Relaxed point defects in BiIn2Te3 (Immm)

Each is one defect in a periodic cell, named by the atoms that it adds and removes. Nearby atoms may have rearranged, and its site needn't be the most stable one. Unless it was free, the lattice is the bulk crystal's, which may come from another functional.

One interstitial Br atom (Bi12BrIn24Te36), relaxed in r2SCAN+rVV10 with the lattice free:
73
Lattice="-0.0325 -12.6873 -0.1662 -13.3793 18.9968 0.2321 -26.728 56.8429 -12.8737" pbc="T T T"
Te -26.795 47.154 -12.985
Bi -26.817 50.364 -12.936
Bi -31.26 56.723 -12.829
Te -31.25 59.903 -12.822
Te -35.731 66.185 -12.721
Te -24.586 43.605 -11.281
In -24.615 47.398 -10.968
In -24.555 40.702 -10.847
Te -29.131 56.674 -10.781
In -29.001 47.199 -10.683
Te -29.04 50.399 -10.706
In -29.069 53.548 -10.699
Te -24.564 50.321 -10.631
In -33.51 53.603 -10.622
Te -33.495 56.785 -10.602
In -33.452 59.928 -10.587
Te -33.483 63.103 -10.541
In -24.44 45.35 -8.968
In -17.833 25.194 -8.722
Te -17.895 28.364 -8.673
In -17.855 31.53 -8.654
In -22.015 31.29 -8.628
Te -17.849 34.719 -8.591
Te -26.82 40.842 -8.616
Br -26.885 44.396 -8.569
In -22.294 37.884 -8.516
Te -22.348 41.025 -8.537
Te -22.22 34.89 -8.442
In -26.816 38 -8.312
Te -26.841 47.848 -8.316
Bi -15.681 22.107 -6.495
Te -20.078 25.249 -6.428
Bi -20.077 28.376 -6.423
Bi -15.657 28.443 -6.411
Te -20.158 31.58 -6.361
Te -15.773 25.26 -6.289
Te -15.673 31.623 -6.344
Bi -20.063 34.771 -6.343
Te -24.545 37.995 -6.275
Bi -24.559 34.834 -6.193
Bi -24.58 41.165 -6.221
Te -24.541 31.64 -6.083
In -8.929 6.247 -4.418
Te -8.999 9.444 -4.419
In -8.96 12.601 -4.333
Te -13.472 15.735 -4.295
Te -8.936 15.741 -4.267
In -13.439 18.92 -4.277
Te -17.878 22.111 -4.216
Te -13.429 22.087 -4.237
In -17.882 25.225 -4.246
In -13.45 25.25 -4.199
Te -17.916 28.371 -4.158
In -17.927 31.577 -4.093
In -6.7 3.064 -2.186
Te -6.646 6.223 -2.227
In -6.75 9.401 -2.162
In -11.216 9.361 -2.146
Te -11.224 12.533 -2.067
Te -6.83 12.581 -2.124
Te -15.747 18.864 -2.097
Te -11.187 18.873 -2.078
In -15.723 15.711 -2.031
In -11.204 15.703 -2.036
In -15.687 22.039 -1.982
Te -15.659 25.223 -1.911
Te -0.102 -3.361 -0.083
Te -4.608 -3.285 -0.059
Te -8.934 2.982 -0.015
Bi -8.929 6.161 -0.023
Bi -4.446 6.237 0.058
Bi -8.929 12.537 0.13
Bi -13.536 18.828 0.114
